Relaxed structures from a DFT study of these cases:
- Ge on Zn's site with added H near the interface of amorphous Al2O3 on amorphous InGaZn4O7
- Ge on Zn's site near the interface of amorphous Al2O3 on amorphous InGaZn4O7

They can include metastable forms and reference structures, such as a clean host or a free molecule. Learned potentials proposed many of the starting structures, and made any amorphous part.

A periodic cell (Al52Ga11GeHIn11O155Zn43, charge +2, net moment 1 μB), relaxed in r2SCAN:
274
Lattice="11 0 0 0 11 0 0 0 25.5228" pbc="T T T"
Al 3.625 1.344 0.032
Zn 3.564 4.375 0.045
Zn 0.561 1.321 0.209
O 5.516 3.884 0.16
O 8.564 7.748 0.182
Al 10.685 4.569 0.348
Zn 2.269 6.943 0.356
Zn 10.522 7.889 0.423
Zn 5.096 8.634 0.393
Ga 6.645 0.495 0.511
O 7.007 9.724 0.599
In 7.563 5.816 0.656
O 3.211 8.825 0.785
Zn 8.62 2.318 1.398
O 3.002 5.587 1.445
O 6.028 7.197 1.442
O 3.961 1.885 1.687
O 10.421 1.563 1.834
O 6.876 1.374 2.116
O 7.754 3.992 2.057
O 10.852 4.473 2.143
O 0.877 7.603 2.082
In 7.754 8.454 2.145
In 5.7 3.196 2.26
Zn 4.474 6.509 2.376
Zn 1.359 5.699 2.574
O 8.726 6.613 2.586
Zn 2.368 8.886 2.615
Zn 10.686 10.908 2.791
Ga 3.07 0.969 3.029
O 9.544 9.361 3.026
O 1.679 10.696 3.012
Zn 0.346 2.786 3.167
O 4.905 4.876 3.333
Zn 10.501 7.669 3.495
In 8.955 4.816 3.622
O 3.817 7.907 3.617
O 6.977 9.575 3.712
Zn 6.359 0.596 3.824
O 2.174 2.432 3.818
O 4.423 10.972 3.79
O 5.437 2.475 4.419
Zn 5.228 9.018 4.419
O 1.946 5.488 4.455
O 10.214 3.393 4.718
In 3.436 3.878 4.659
Ga 8.685 10.017 4.674
O 10.323 0.178 4.822
Zn 5.783 5.793 4.819
O 1.02 8.445 4.816
Zn 1.155 10.418 5.04
O 9.962 6.398 5.073
Zn 2.663 7.289 5.083
O 7.594 5.019 5.279
O 7.69 0.461 5.378
Zn 4.361 0.659 5.633
O 6.422 7.406 5.601
In 0.37 4.875 5.766
Zn 9.462 1.628 5.891
Ga 8.2 6.88 5.92
O 8.941 8.719 6
O 2.499 0.314 6.14
In 6.468 3.267 6.138
O 4.674 4.713 6.085
O 4.996 9.782 6.221
In 10.881 8.081 6.545
O 1.849 3.64 6.674
Zn 1.53 1.715 6.925
O 3.357 7.673 6.854
Zn 6.624 10.785 6.881
O 5.462 1.474 7.078
O 8.246 2.548 7.143
Zn 5.398 8.113 7.207
Zn 2.999 9.645 7.276
O 0.563 6.26 7.466
O 10.748 1.527 7.592
O 0.979 9.436 7.617
O 8.674 6.794 7.805
Zn 4.673 5.161 7.96
O 6.204 3.995 8.202
Zn 2.329 6.873 8.239
O 6.742 9.636 8.441
Zn 9.722 2.924 8.521
Ga 1.977 3.879 8.524
Zn 0.135 10.872 8.545
Zn 4.23 1.236 8.554
Zn 7.318 5.51 8.65
O 5.725 6.756 8.592
Zn 6.972 2.277 8.693
O 2.592 2.186 8.936
Zn 10.24 5.785 8.901
O 3.909 10.337 8.908
In 8.348 8.524 9.019
O 3.127 5.169 9.14
O 0.385 4.099 9.418
O 8.795 4.535 9.444
O 9.579 10.126 9.647
O 5.706 1.398 9.942
O 2.361 7.722 9.926
O 8.586 2.067 10.039
Zn 5.699 10.271 10.074
O 1.182 0.054 10.237
Zn 5.548 7.289 10.395
O 10.357 7.12 10.471
In 2.846 9.668 10.585
Ga 8.554 0.366 10.653
O 7.655 7.247 10.665
In 2.164 1.762 10.995
Ga 8.363 3.687 11.091
Ga 1.104 7.281 11.134
Zn 3.439 5.093 11.157
O 4.767 8.848 11.249
Zn 10.868 10.106 11.318
O 7.218 10.362 11.334
Ga 5.408 2.467 11.386
O 6.565 3.928 11.37
Zn 0.348 4.438 11.365
O 3.719 3.205 11.606
O 3.491 0.322 11.788
Ge 8.994 6.954 11.772
O 9.514 5.136 11.913
O 4.89 6.153 11.905
O 1.159 8.879 12.039
O 0.615 2.675 12.1
O 1.666 5.757 12.079
O 9.633 0.318 12.239
O 9.387 8.48 12.668
O 8.454 2.689 12.835
Zn 6.375 5.318 12.777
Zn 4.348 7.797 12.818
Zn 8.192 10.068 12.99
O 5.647 1.609 13.135
Ga 10.152 1.985 13.119
H 6.469 8.56 13.23
Al 4.109 0.516 13.396
O 7.999 6.354 13.497
Zn 0.098 8.56 13.689
Zn 9.61 5.263 13.925
O 2.854 7.523 13.915
Zn 4.272 3.252 14.011
Ga 7.096 2.473 14.091
Al 1.921 6.008 14.053
O 6.184 8.208 14.088
Zn 1.552 2.649 14.165
O 2.68 4.389 14.219
O 0.144 6.651 14.221
O 0.2 1.19 14.337
O 3.174 1.635 14.272
O 6.179 4.109 14.311
O 4.201 9.961 14.324
O 10.473 3.683 14.4
O 7.23 10.495 14.597
O 1.223 9.632 14.85
Al 7.576 7.34 14.996
Al 2.829 8.921 14.99
Al 5.721 9.803 15.297
Al 0.345 0.003 15.552
O 7.772 1.855 15.705
O 9.056 7.825 15.819
O 9.693 10.402 15.911
Al 8.105 0.155 15.974
Al 5.857 4.768 16.049
O 4.296 5.68 15.989
O 1.74 5.945 15.96
O 4.58 3.23 16.109
Al 10.745 3.745 16.126
Al 2.93 4.41 16.139
Al 0.14 6.704 16.065
O 1.47 3.211 16.243
O 6.773 6.364 16.162
O 5.331 0.151 16.535
O 10.053 5.393 16.546
O 3.175 8.398 16.609
O 6.368 8.867 16.651
O 7.377 4.136 16.945
Al 9.731 8.967 16.972
O 0.853 0.536 17.06
Al 4.819 1.783 17.09
O 0.323 8.177 17.066
O 9.808 2.846 17.236
Al 3.518 6.45 17.436
Al 1.604 1.973 17.545
Al 7.935 2.506 17.517
Al 8.542 5.311 17.56
O 7.724 0.009 17.707
Al 6.408 7.435 17.787
O 3.276 1.507 17.919
O 3.044 4.692 17.919
Al 1.91 8.627 17.87
Al 6.08 10.238 17.997
O 6.148 2.324 18.177
O 5.037 6.495 18.419
O 7.782 6.581 18.523
O 2.419 7.159 18.627
O 9.467 9.429 18.658
O 2.219 10.039 18.828
O 1.069 2.926 18.917
O 5.951 8.787 19.042
O 8.753 1.891 19.096
Al 10.179 3.046 19.122
O 9.165 4.557 19.098
O 5.099 0.123 19.324
Al 8.946 0.135 19.262
Al 3.336 0.336 19.261
Al 2.502 4.17 19.499
Al 5.74 3.074 19.713
O 6.461 4.669 20.04
O 3.938 3.08 20.087
O 1.121 5.278 20.068
Al 5.192 5.902 20.088
O 0.726 8.403 20.1
Al 9.994 8.496 20.057
Al 8.175 5.61 20.162
O 10.666 0.251 20.25
Al 2.017 6.938 20.341
Al 1.177 10.138 20.421
O 9.309 6.993 20.452
O 7.746 10.771 20.549
O 3.562 5.556 20.624
Al 5.032 8.622 20.566
O 2.442 0.418 20.787
Al 6.109 0.331 20.9
O 10.519 3.014 20.947
O 3.3 8.319 20.965
O 5.907 2.059 21.141
O 5.861 7.14 21.173
Al 0.56 4.348 21.43
O 9.529 9.177 21.64
Al 10.74 1.415 21.68
O 5.288 9.957 21.659
Al 4.254 2.62 21.845
O 2.185 3.747 22.036
O 8.376 5.535 22.023
O 1.827 6.629 22.139
Al 9.025 7.286 22.19
Al 8.401 10.459 22.229
O 0.95 10.053 22.345
O 9.224 1.107 22.514
Al 3.284 5.322 22.512
Al 2.35 0.307 22.583
Al 2.968 8.062 22.748
O 3.966 1.129 22.762
O 4.716 4.078 22.799
O 1.064 1.601 22.937
O 6.826 0.311 22.969
O 10.786 4.796 22.971
O 7.63 7.937 23
O 4.211 6.822 23.145
Al 5.975 7.212 23.085
Al 8.953 4.566 23.346
O 10.434 7.481 23.276
O 7.55 3.368 23.391
Al 10.617 9.3 23.377
Al 5.063 10.544 23.392
Al 7.893 1.648 23.543
O 3.253 9.834 23.488
Al 0.817 6.344 23.663
Al 1.642 3.252 23.774
O 8.961 9.935 23.897
Al 6.038 4.209 23.994
O 2.281 5.08 24.087
O 5.758 8.858 24.105
O 6.538 5.873 24.203
O 1.938 7.853 24.228
Al 7.701 8.878 24.564
O 3.032 2.726 24.737
Al 2.123 9.559 25.02
O 5.052 0.401 25.083
O 0.403 3.149 25.115
O 9.074 4.72 25.13
O 0.299 9.533 25.085
O 8.014 1.464 25.269
O 0.349 6.135 25.432
O 2.183 0.311 25.515

A periodic cell (Al52Ga11GeHIn11O155Zn43, charge +3), relaxed in r2SCAN:
274
Lattice="11 0 0 0 11 0 0 0 25.5228" pbc="T T T"
O 2.205 0.306 0.009
Al 3.64 1.348 0.013
Zn 3.573 4.346 0.038
Zn 0.562 1.298 0.176
O 5.518 3.859 0.162
O 8.586 7.762 0.22
Al 10.697 4.566 0.338
Zn 2.356 6.893 0.266
Zn 10.555 7.885 0.4
Zn 5.114 8.657 0.408
Ga 6.663 0.502 0.509
In 7.577 5.838 0.647
O 7.026 9.733 0.623
O 3.222 8.804 0.778
Zn 8.639 2.326 1.376
O 3.026 5.579 1.433
O 6.053 7.211 1.462
O 3.964 1.907 1.67
O 10.433 1.559 1.836
O 7.769 4.001 2.036
O 6.896 1.382 2.117
O 10.858 4.472 2.142
O 0.865 7.607 2.081
In 5.717 3.198 2.243
In 7.76 8.467 2.171
Zn 4.487 6.516 2.356
Zn 1.372 5.719 2.521
O 8.745 6.628 2.636
Zn 2.343 8.884 2.577
Zn 10.656 10.911 2.805
Ga 3.062 0.974 2.983
O 1.669 10.705 2.998
Zn 0.373 2.78 3.142
O 9.531 9.361 3.103
O 4.93 4.888 3.318
Zn 10.486 7.65 3.457
In 8.981 4.79 3.583
O 3.816 7.918 3.581
Zn 6.374 0.613 3.818
O 2.192 2.436 3.81
O 6.979 9.576 3.752
O 4.422 10.998 3.763
O 5.457 2.492 4.403
O 1.979 5.484 4.409
Zn 5.184 9.071 4.353
In 3.478 3.873 4.626
O 10.242 3.4 4.707
Ga 8.68 10.008 4.744
Zn 5.811 5.79 4.797
O 1.041 8.456 4.783
O 10.322 0.175 4.854
Zn 2.68 7.289 5.04
Zn 1.162 10.43 5.005
O 9.989 6.421 5.089
O 7.625 4.974 5.241
O 7.694 0.484 5.381
Zn 4.318 0.676 5.603
O 6.486 7.374 5.604
In 0.424 4.86 5.707
Zn 9.469 1.624 5.917
Ga 8.229 6.78 5.902
O 2.474 0.301 6.141
O 4.698 4.709 6.072
In 6.479 3.27 6.152
O 8.943 8.747 6.165
O 4.968 9.787 6.169
In 10.933 8.042 6.494
O 1.853 3.631 6.66
O 3.356 7.674 6.809
Zn 6.558 10.846 6.835
O 5.409 1.513 7.033
Zn 1.548 1.709 6.972
Zn 5.387 8.115 7.135
O 8.255 2.539 7.169
Zn 2.999 9.641 7.259
O 0.633 6.219 7.393
O 10.749 1.502 7.601
O 8.723 6.678 7.749
O 0.987 9.355 7.651
Zn 4.704 5.165 7.946
O 6.253 4.036 8.216
Zn 2.368 6.879 8.222
O 6.699 9.678 8.355
Ga 2.005 3.894 8.509
Zn 0.135 10.828 8.506
Zn 4.238 1.256 8.554
Zn 9.732 2.845 8.592
O 5.702 6.789 8.551
In 8.359 8.582 8.636
Zn 7.004 2.316 8.733
Zn 7.33 5.556 8.779
Zn 10.286 5.662 8.753
O 2.575 2.177 8.88
O 3.911 10.351 8.871
O 3.15 5.179 9.118
O 0.412 4.082 9.413
O 8.83 4.485 9.503
O 9.54 10.07 9.571
O 5.71 1.432 9.918
O 2.513 7.708 9.921
Zn 5.678 10.269 10.01
O 8.579 1.996 10.091
O 1.214 0.042 10.175
O 10.582 7.057 10.225
O 7.755 7.208 10.322
Zn 5.421 7.334 10.327
In 2.88 9.682 10.581
Ga 8.544 0.268 10.706
In 2.154 1.78 10.957
Ga 8.363 3.641 11.137
Ga 1.252 7.245 11.109
Zn 3.485 5.131 11.19
O 4.773 8.883 11.237
Zn 10.888 10.085 11.201
Ge 9.172 6.949 11.299
O 7.145 10.327 11.286
Ga 5.391 2.499 11.368
O 6.579 3.943 11.41
Zn 0.317 4.446 11.39
O 3.697 3.231 11.478
O 3.513 0.368 11.713
O 9.451 5.27 11.94
O 4.949 6.204 11.901
O 0.547 2.647 12.006
O 1.074 8.83 11.976
O 1.673 5.728 12.073
O 9.68 0.196 12.181
O 9.192 8.181 12.578
O 8.523 2.704 12.859
Zn 6.355 5.329 12.851
Ga 10.149 1.806 12.978
Zn 4.637 7.886 12.963
Zn 7.457 9.549 12.962
O 5.63 1.671 13.118
Al 4.079 0.59 13.342
H 8.245 7.092 13.381
Zn 10.96 8.583 13.616
O 2.919 7.584 13.838
O 7.875 6.332 13.901
Zn 9.648 5.428 13.987
O 3.071 1.725 14.112
Ga 7.124 2.457 14.1
Zn 1.469 2.802 14.14
Zn 4.29 3.256 14.077
Al 1.985 6.084 14.097
O 6.224 8.337 14.094
O 2.754 4.464 14.23
O 0.203 6.765 14.282
O 4.175 10.063 14.255
O 0.095 1.353 14.404
O 10.67 3.933 14.395
O 6.209 4.102 14.357
O 7.156 10.594 14.597
O 1.148 9.72 14.659
Al 2.768 9.033 14.859
Al 7.326 7.568 15.331
Al 5.662 9.817 15.284
Al 0.333 0.056 15.495
O 7.795 1.873 15.724
Al 8.104 0.159 15.949
O 8.956 7.922 15.905
O 9.709 10.456 15.922
O 1.801 5.969 15.998
O 4.592 3.197 16.126
Al 10.787 3.832 16.131
Al 5.892 4.739 16.113
O 4.33 5.659 16.089
Al 0.22 6.742 16.12
Al 2.946 4.406 16.161
O 1.504 3.237 16.265
O 6.751 6.337 16.378
O 3.169 8.668 16.49
O 5.309 0.123 16.574
O 10.081 5.478 16.608
O 6.39 8.806 16.622
O 0.959 0.508 16.988
O 7.423 4.135 16.969
O 0.363 8.257 17.035
Al 9.756 9.027 16.987
Al 4.842 1.767 17.136
O 9.864 2.885 17.22
Al 1.623 1.967 17.537
Al 7.996 2.522 17.508
Al 8.536 5.368 17.586
Al 3.561 6.322 17.576
O 7.736 10.964 17.696
Al 1.986 8.721 17.776
Al 6.4 7.416 17.908
O 3.296 1.527 17.956
O 3.055 4.634 17.976
Al 6.092 10.246 18.003
O 6.186 2.325 18.193
O 5.042 6.48 18.549
O 7.792 6.594 18.644
O 2.45 7.233 18.576
O 9.505 9.427 18.692
O 1.09 2.889 18.942
O 2.227 10.055 18.863
O 5.942 8.801 19.047
O 8.806 1.87 19.059
Al 10.209 3.055 19.11
O 9.174 4.551 19.105
O 5.118 0.134 19.34
Al 8.97 0.12 19.265
Al 3.349 0.349 19.286
Al 2.511 4.118 19.564
Al 5.78 3.057 19.735
O 1.138 5.292 20.041
O 3.974 3.055 20.134
O 6.489 4.643 20.103
O 0.747 8.4 20.149
Al 10.022 8.472 20.079
Al 8.214 5.594 20.2
Al 5.223 5.865 20.195
O 10.687 0.253 20.274
Al 2.013 6.968 20.313
Al 1.194 10.139 20.435
O 9.402 6.945 20.506
Al 5.034 8.612 20.58
O 7.769 10.771 20.555
O 3.57 5.54 20.653
O 2.462 0.421 20.816
Al 6.13 0.314 20.902
O 10.517 3.041 20.952
O 3.31 8.309 20.965
O 5.958 2.043 21.169
O 5.877 7.151 21.22
Al 0.539 4.399 21.418
Al 10.75 1.437 21.675
O 9.531 9.164 21.655
O 5.304 9.948 21.669
Al 4.324 2.594 21.872
O 2.148 3.779 22.028
O 8.356 5.547 22.059
O 1.82 6.629 22.133
Al 9.037 7.291 22.219
Al 8.423 10.465 22.236
O 0.97 10.047 22.37
O 9.237 1.118 22.517
Al 3.271 5.323 22.515
Al 2.363 0.306 22.598
Al 2.963 8.063 22.741
O 3.991 1.121 22.793
O 4.72 4.074 22.816
O 1.072 1.601 22.945
O 6.845 0.299 22.987
O 10.777 4.82 22.977
O 7.645 7.928 23.045
Al 5.977 7.225 23.118
O 4.206 6.827 23.166
O 10.432 7.494 23.324
O 7.554 3.371 23.408
Al 8.956 4.568 23.355
Al 10.632 9.311 23.391
Al 5.08 10.537 23.4
Al 7.901 1.649 23.539
O 3.271 9.83 23.498
Al 0.81 6.349 23.658
Al 1.634 3.25 23.756
O 8.98 9.947 23.911
Al 6.045 4.21 24.005
O 2.285 5.086 24.097
O 5.773 8.865 24.128
O 6.523 5.877 24.239
O 1.928 7.864 24.22
Al 7.724 8.889 24.584
O 3.023 2.721 24.721
Al 2.138 9.558 25.02
O 5.068 0.395 25.099
O 0.399 3.139 25.11
O 9.082 4.731 25.139
O 0.314 9.556 25.106
O 8.033 1.464 25.268
O 0.376 6.127 25.443

A periodic cell (Al52Ga11GeHIn11O155Zn43, charge +3), relaxed in r2SCAN:
274
Lattice="11 0 0 0 11 0 0 0 25.5228" pbc="T T T"
O 2.205 0.306 0.043
Al 3.636 1.347 0.029
Zn 3.599 4.356 0.04
Zn 0.552 1.292 0.135
O 5.545 3.887 0.159
Zn 2.387 6.865 0.221
O 8.573 7.75 0.213
Al 10.685 4.576 0.342
Zn 10.552 7.897 0.393
Zn 5.105 8.656 0.395
Ga 6.667 0.504 0.504
In 7.552 5.83 0.621
O 7.014 9.733 0.618
O 3.22 8.793 0.779
Zn 8.647 2.33 1.373
O 3.034 5.584 1.439
O 6.048 7.208 1.453
O 3.986 1.906 1.686
O 10.438 1.561 1.811
O 7.778 4.007 2.039
O 6.907 1.379 2.118
O 10.849 4.481 2.148
O 0.852 7.613 2.083
In 5.738 3.196 2.228
In 7.752 8.467 2.153
Zn 4.493 6.515 2.363
Zn 1.365 5.734 2.501
Zn 2.352 8.856 2.579
O 8.726 6.648 2.679
Zn 10.685 10.896 2.735
Ga 3.076 0.96 2.987
O 9.537 9.373 3.029
O 1.688 10.691 2.981
Zn 0.363 2.772 3.12
O 4.952 4.88 3.316
Zn 10.461 7.648 3.441
In 8.961 4.799 3.602
O 3.831 7.907 3.601
O 6.986 9.595 3.741
Zn 6.369 0.609 3.817
O 2.184 2.417 3.812
O 4.427 10.99 3.788
O 5.481 2.481 4.401
O 1.992 5.474 4.391
Zn 5.215 9.038 4.384
In 3.483 3.863 4.577
O 10.219 3.371 4.692
Ga 8.703 10.034 4.674
O 10.336 0.18 4.792
Zn 5.799 5.778 4.826
O 1.061 8.449 4.77
Zn 1.171 10.425 4.96
O 9.99 6.387 5.09
Zn 2.692 7.276 5.06
O 7.616 4.989 5.286
O 7.717 0.49 5.404
Zn 4.337 0.624 5.638
O 6.45 7.377 5.62
In 0.429 4.835 5.655
Zn 9.472 1.613 5.889
Ga 8.229 6.878 5.872
O 8.964 8.72 6.005
O 2.484 0.233 6.148
In 6.482 3.24 6.127
O 4.655 4.688 6.065
O 4.995 9.767 6.195
In 10.923 8.058 6.459
O 1.786 3.576 6.664
O 3.371 7.643 6.837
Zn 1.546 1.65 6.936
Zn 6.605 10.778 6.852
O 5.448 1.466 7.068
O 8.315 2.594 7.22
Zn 5.397 8.107 7.199
O 0.656 6.213 7.327
Zn 2.995 9.601 7.295
O 10.762 1.333 7.548
O 1.001 9.255 7.701
O 8.696 6.771 7.782
Zn 4.594 5.113 7.946
O 6.193 3.989 8.154
Zn 2.338 6.893 8.249
O 6.696 9.581 8.376
Zn 9.827 2.685 8.55
Ga 1.92 3.833 8.504
Zn 7.224 5.548 8.477
Zn 4.209 1.221 8.566
Zn 10.291 5.674 8.578
O 5.645 6.728 8.589
Zn 0.182 10.732 8.573
Zn 6.955 2.285 8.709
O 2.519 2.133 8.898
O 3.895 10.317 8.915
In 8.349 8.585 8.96
O 3.047 5.124 9.129
O 0.215 4.011 9.298
O 9.561 10.124 9.645
O 8.589 4.874 9.719
O 5.684 1.426 9.924
O 8.607 2.089 10.042
O 2.379 7.663 9.964
Zn 5.669 10.248 10.047
O 1.231 10.962 10.23
O 10.456 6.896 10.255
Zn 5.487 7.236 10.41
O 7.696 7.363 10.646
In 2.881 9.589 10.643
Ga 8.589 0.352 10.764
Ge 8.953 6.199 10.895
In 2.17 1.685 11.005
Zn 3.465 5.098 11.239
Ga 1.106 7.219 11.16
O 4.796 8.822 11.242
Ga 8.278 3.478 11.263
O 7.163 10.412 11.28
Ga 5.347 2.441 11.417
O 6.523 3.89 11.435
Zn 0.405 4.335 11.35
Zn 10.896 10.126 11.384
O 3.659 3.179 11.484
O 3.503 0.274 11.798
O 9.527 4.894 11.97
O 1.643 5.685 12.046
O 4.94 6.138 11.956
O 1.051 8.792 12.048
O 0.62 2.609 12.071
O 9.744 0.381 12.178
O 8.403 2.54 12.911
Zn 6.417 5.32 12.899
O 9.234 8.631 12.907
Zn 4.704 7.851 13.012
Zn 7.539 9.659 12.997
O 5.599 1.589 13.13
H 8.876 7.734 13.069
Ga 10.16 1.95 13.167
Al 4.09 0.499 13.424
O 7.973 6.287 13.667
O 2.945 7.52 13.843
Zn 10.984 8.614 13.756
Zn 9.603 5.343 13.988
Zn 4.281 3.241 14.128
Al 1.964 6.047 14.091
O 6.298 8.356 14.114
O 3.145 1.655 14.232
Ga 7.041 2.353 14.172
Zn 1.539 2.685 14.193
O 2.687 4.403 14.223
O 0.171 6.683 14.22
O 4.192 9.966 14.348
O 0.214 1.205 14.395
O 10.47 3.697 14.374
O 6.164 4.038 14.37
O 7.137 10.699 14.61
O 1.23 9.628 14.84
Al 2.833 8.892 14.957
Al 7.502 7.363 15.06
Al 5.743 9.787 15.306
Al 0.344 10.983 15.582
O 7.807 1.888 15.779
O 9.042 7.783 15.881
O 9.684 10.387 15.931
Al 8.11 0.171 15.991
O 4.291 5.666 16.007
O 1.745 5.97 15.97
Al 10.72 3.733 16.116
Al 5.859 4.761 16.105
Al 0.127 6.717 16.074
O 4.554 3.215 16.17
Al 2.912 4.422 16.174
O 6.733 6.373 16.249
O 1.457 3.224 16.261
O 10.052 5.385 16.539
O 5.294 0.138 16.587
O 3.175 8.38 16.591
O 6.442 8.903 16.693
O 7.375 4.147 16.997
Al 9.71 8.957 17
O 0.856 0.526 17.085
O 0.321 8.193 17.076
Al 4.81 1.769 17.152
O 9.824 2.842 17.266
Al 3.52 6.469 17.447
Al 1.585 1.978 17.567
Al 7.939 2.514 17.562
Al 8.537 5.344 17.571
O 7.731 0.046 17.738
Al 6.41 7.452 17.822
O 3.034 4.715 17.942
Al 1.917 8.64 17.853
O 3.255 1.522 17.96
Al 6.09 10.254 18.014
O 6.145 2.334 18.219
O 5.028 6.517 18.449
O 7.784 6.6 18.569
O 2.416 7.181 18.636
O 9.459 9.438 18.685
O 2.222 10.033 18.844
O 1.071 2.936 18.946
O 8.758 1.914 19.142
Al 10.182 3.068 19.138
O 9.178 4.582 19.109
O 5.939 8.807 19.065
O 5.094 0.139 19.346
Al 8.942 0.151 19.274
Al 3.33 0.334 19.275
Al 2.497 4.174 19.51
Al 5.742 3.094 19.745
O 3.937 3.101 20.117
O 6.46 4.687 20.075
O 1.124 5.289 20.082
Al 5.19 5.918 20.108
O 0.72 8.407 20.136
Al 9.992 8.507 20.078
Al 8.181 5.624 20.173
O 10.672 0.254 20.271
Al 2.007 6.954 20.345
Al 1.18 10.139 20.43
O 9.325 6.999 20.483
Al 5.02 8.641 20.58
O 7.745 10.783 20.57
O 3.561 5.576 20.652
O 2.442 0.423 20.805
Al 6.104 0.343 20.898
O 10.519 3.031 20.976
O 3.289 8.339 20.98
O 5.904 2.069 21.173
O 5.846 7.161 21.201
Al 0.562 4.364 21.441
Al 10.741 1.424 21.687
O 9.529 9.187 21.669
O 5.287 9.975 21.677
Al 4.252 2.627 21.863
O 8.371 5.549 22.043
O 2.176 3.764 22.07
O 1.817 6.638 22.153
Al 9.021 7.297 22.209
Al 8.397 10.47 22.245
O 0.96 10.052 22.365
O 9.23 1.113 22.53
Al 3.282 5.344 22.52
Al 2.352 0.309 22.593
Al 2.952 8.086 22.748
O 3.96 1.144 22.796
O 4.708 4.089 22.821
O 6.829 0.319 23
O 1.061 1.598 22.971
O 10.791 4.816 22.988
O 7.629 7.941 23.026
Al 5.963 7.236 23.092
O 4.195 6.851 23.18
Al 8.964 4.57 23.341
O 10.417 7.497 23.317
O 7.558 3.38 23.396
Al 10.614 9.32 23.381
Al 5.069 10.559 23.401
Al 7.894 1.66 23.539
O 3.258 9.846 23.512
Al 0.796 6.357 23.659
Al 1.639 3.259 23.784
O 8.961 9.947 23.921
Al 6.048 4.22 23.98
O 2.298 5.107 24.118
O 5.767 8.876 24.121
O 6.516 5.889 24.213
O 1.908 7.883 24.224
Al 7.707 8.883 24.577
O 3.02 2.73 24.757
Al 2.128 9.565 25.032
O 5.064 0.405 25.104
O 0.396 3.15 25.121
O 9.074 4.734 25.131
O 0.299 9.578 25.102
O 8.028 1.48 25.268
O 0.369 6.135 25.446
